Relaxed structures: Pnma Sr2Si(100) on F-43m BeSe(110)

2 cells of Sr2Si(100) on 5 of BeSe(110), with [010] along [001]; the film is strained by +0.7% and −4.7% in the plane and +1.8% along its normal. The learned potential PET-MAD placed the film on the substrate, for up to three pairs of terminations. DFT then relaxed up to 6 Å on each side of the interface, with the rest of the substrate held and the rest of the film rigid, and the same atoms of each slab alone.

The interface (50 Be, 50 Se, 24 Si and 48 Sr atoms), relaxed in r2SCAN+rVV10:
172
Lattice="0 5.1555 0 -18.2275 0 0 0 0 57.6" pbc="T T F"
Se -18.225 1.208 7.266
Se -14.58 1.208 7.266
Se -10.934 1.208 7.266
Se -7.289 1.208 7.266
Se -3.643 1.208 7.266
Be -16.403 2.209 7.814
Be -12.757 2.209 7.814
Be -9.112 2.209 7.814
Be -5.466 2.209 7.814
Be -1.821 2.209 7.814
Be -18.225 0.011 9.144
Be -14.579 0.011 9.144
Be -10.934 0.011 9.144
Be -7.288 0.011 9.144
Be -3.643 0.011 9.144
Se -16.403 3.871 9.206
Se -12.758 3.871 9.206
Se -9.112 3.871 9.206
Se -5.467 3.871 9.206
Se -1.821 3.871 9.206
Se -14.581 1.28 11.014
Se -10.936 1.28 11.014
Se -7.29 1.28 11.014
Se -3.645 1.28 11.014
Se 0.001 1.28 11.014
Be -16.403 2.573 11.035
Be -12.758 2.573 11.035
Be -9.112 2.573 11.035
Be -5.467 2.573 11.035
Be -1.821 2.573 11.035
Be -14.582 0 12.835
Be -10.936 0 12.835
Be -7.291 0 12.835
Be -3.646 0 12.835
Be 0 0 12.835
Se -16.405 3.867 12.835
Se -12.759 3.867 12.835
Se -9.114 3.867 12.835
Se -5.468 3.867 12.835
Se -1.823 3.867 12.835
Se -14.582 1.289 14.658
Se -10.936 1.289 14.658
Se -7.291 1.289 14.658
Se -3.646 1.289 14.658
Se 0 1.289 14.658
Be -16.405 2.578 14.658
Be -12.759 2.578 14.658
Be -9.114 2.578 14.658
Be -5.468 2.578 14.658
Be -1.823 2.578 14.658
Be -14.582 0 16.48
Be -10.936 0 16.48
Be -7.291 0 16.48
Be -3.646 0 16.48
Be 0 0 16.48
Se -16.405 3.867 16.48
Se -12.759 3.867 16.48
Se -9.114 3.867 16.48
Se -5.468 3.867 16.48
Se -1.823 3.867 16.48
Se -14.582 1.289 18.303
Se -10.936 1.289 18.303
Se -7.291 1.289 18.303
Se -3.646 1.289 18.303
Se 0 1.289 18.303
Be -16.405 2.578 18.303
Be -12.759 2.578 18.303
Be -9.114 2.578 18.303
Be -5.468 2.578 18.303
Be -1.823 2.578 18.303
Be -7.277 0.011 20.12
Be -0.03 0.013 20.125
Se -16.419 3.865 20.132
Se -12.765 3.864 20.115
Se -9.115 3.866 20.134
Se -5.467 3.898 20.118
Se -1.834 3.895 20.137
Be -14.6 5.139 20.094
Be -10.931 5.141 20.093
Be -3.647 0.087 20.202
Se -14.591 1.3 21.926
Se -10.947 1.292 21.927
Be -12.767 2.559 21.922
Se -7.29 1.344 21.959
Se -3.65 1.315 22.036
Se -0.033 1.333 21.971
Be -16.426 2.587 21.97
Be -9.124 2.591 21.976
Be -5.36 2.63 21.952
Be -1.944 2.636 21.991
Be -14.564 4.883 23.392
Be -10.965 4.867 23.383
Be -7.331 4.876 23.381
Be -0.023 4.883 23.421
Se -16.39 3.849 23.842
Se -12.766 3.751 23.79
Se -5.469 3.94 23.79
Se -9.16 3.821 23.876
Se -1.823 3.858 23.909
Be -3.662 4.655 25.073
Sr -5.803 2.282 26.244
Sr -14.743 2.712 26.291
Sr -1.672 2.331 26.562
Sr -10.866 2.813 26.561
Si -3.802 4.942 27.247
Si -12.901 0.213 27.515
Si -8.29 2.486 28.187
Si -17.388 2.66 28.208
Sr -15.847 0.094 28.709
Sr -6.806 5.065 28.713
Sr -10.4 0.152 29.578
Sr -1.175 5.071 29.591
Sr -13.515 2.671 30.065
Sr -4.473 2.575 30.156
Sr -17.216 2.601 31.278
Sr -8.153 2.609 31.255
Si -15.603 0.032 31.933
Si -6.489 0.032 31.933
Si -11.044 2.608 32.084
Si -1.93 2.608 32.084
Sr -12.654 0.021 32.819
Sr -3.54 0.021 32.819
Sr -18.109 0.023 33.907
Sr -8.995 0.023 33.907
Sr -14.865 2.591 34.229
Sr -5.751 2.591 34.229
Sr -11.203 2.595 35.315
Sr -2.089 2.595 35.315
Si -12.809 0.004 36.051
Si -3.695 0.004 36.051
Si -17.367 2.586 36.206
Si -8.253 2.586 36.206
Sr -15.759 0.02 36.938
Sr -6.645 0.02 36.938
Sr -10.305 0.014 38.023
Sr -1.191 0.014 38.023
Sr -13.552 2.601 38.347
Sr -4.438 2.601 38.347
Sr -17.21 2.598 39.434
Sr -8.096 2.598 39.434
Si -15.603 0.032 40.171
Si -6.489 0.032 40.171
Si -11.044 2.608 40.323
Si -1.93 2.608 40.323
Sr -12.654 0.021 41.058
Sr -3.54 0.021 41.058
Sr -18.109 0.023 42.145
Sr -8.995 0.023 42.145
Sr -14.865 2.591 42.468
Sr -5.751 2.591 42.468
Sr -11.203 2.595 43.554
Sr -2.089 2.595 43.554
Si -12.809 0.004 44.29
Si -3.695 0.004 44.29
Si -17.367 2.586 44.444
Si -8.253 2.586 44.444
Sr -15.752 0.008 45.116
Sr -6.639 0.008 45.116
Sr -10.319 0.011 46.29
Sr -1.205 0.011 46.29
Sr -13.515 2.585 46.702
Sr -4.401 2.585 46.702
Sr -17.1 2.59 47.658
Sr -7.986 2.59 47.658
Si -15.607 0.012 48.245
Si -6.494 0.012 48.245
Si -10.967 2.589 48.842
Si -1.853 2.589 48.842
Sr -12.955 0.012 49.613
Sr -3.841 0.012 49.613
Sr -9.133 0.008 50.05
Sr -0.019 0.008 50.05

The strained slab of Pnma Sr2Si(100) alone (24 Si and 48 Sr atoms), relaxed in r2SCAN+rVV10:
72
Lattice="0 5.1555 0 -18.2275 0 0 0 0 38.4" pbc="T T F"
Sr -14.84 2.911 7.353
Sr -5.727 2.906 7.353
Sr -11.012 2.907 7.74
Sr -1.898 2.902 7.74
Si -13.005 0.331 8.535
Si -3.892 0.326 8.535
Si -17.47 2.911 9.151
Si -8.356 2.906 9.151
Sr -15.973 0.332 9.731
Sr -6.86 0.328 9.732
Sr -10.453 0.331 10.641
Sr -1.339 0.326 10.642
Sr -13.647 2.906 11.118
Sr -4.534 2.902 11.118
Sr -17.345 2.91 12.257
Sr -8.232 2.91 12.257
Si -15.714 0.335 12.946
Si -6.6 0.335 12.946
Si -11.155 2.912 13.098
Si -2.041 2.912 13.098
Sr -12.765 0.324 13.832
Sr -3.652 0.324 13.832
Sr -18.22 0.327 14.92
Sr -9.106 0.327 14.92
Sr -14.976 2.894 15.242
Sr -5.862 2.894 15.242
Sr -11.314 2.898 16.328
Sr -2.2 2.898 16.328
Si -12.92 0.307 17.064
Si -3.806 0.307 17.064
Si -17.478 2.89 17.219
Si -8.365 2.89 17.219
Sr -15.87 0.323 17.951
Sr -6.757 0.323 17.951
Sr -10.416 0.318 19.036
Sr -1.302 0.318 19.036
Sr -13.663 2.904 19.36
Sr -4.549 2.904 19.36
Sr -17.321 2.902 20.448
Sr -8.208 2.902 20.448
Si -15.714 0.335 21.184
Si -6.6 0.335 21.184
Si -11.155 2.912 21.336
Si -2.041 2.912 21.336
Sr -12.765 0.324 22.071
Sr -3.652 0.324 22.071
Sr -18.22 0.327 23.159
Sr -9.106 0.327 23.159
Sr -14.976 2.894 23.481
Sr -5.862 2.894 23.481
Sr -11.314 2.898 24.567
Sr -2.2 2.898 24.567
Si -12.92 0.307 25.303
Si -3.806 0.307 25.303
Si -17.478 2.89 25.458
Si -8.365 2.89 25.458
Sr -15.864 0.312 26.129
Sr -6.75 0.312 26.129
Sr -10.43 0.315 27.303
Sr -1.316 0.315 27.303
Sr -13.626 2.889 27.715
Sr -4.512 2.889 27.715
Sr -17.211 2.893 28.672
Sr -8.098 2.893 28.672
Si -15.719 0.316 29.258
Si -6.605 0.316 29.258
Si -11.078 2.893 29.855
Si -1.964 2.893 29.855
Sr -13.066 0.316 30.626
Sr -3.952 0.316 30.626
Sr -9.244 0.312 31.063
Sr -0.13 0.312 31.063
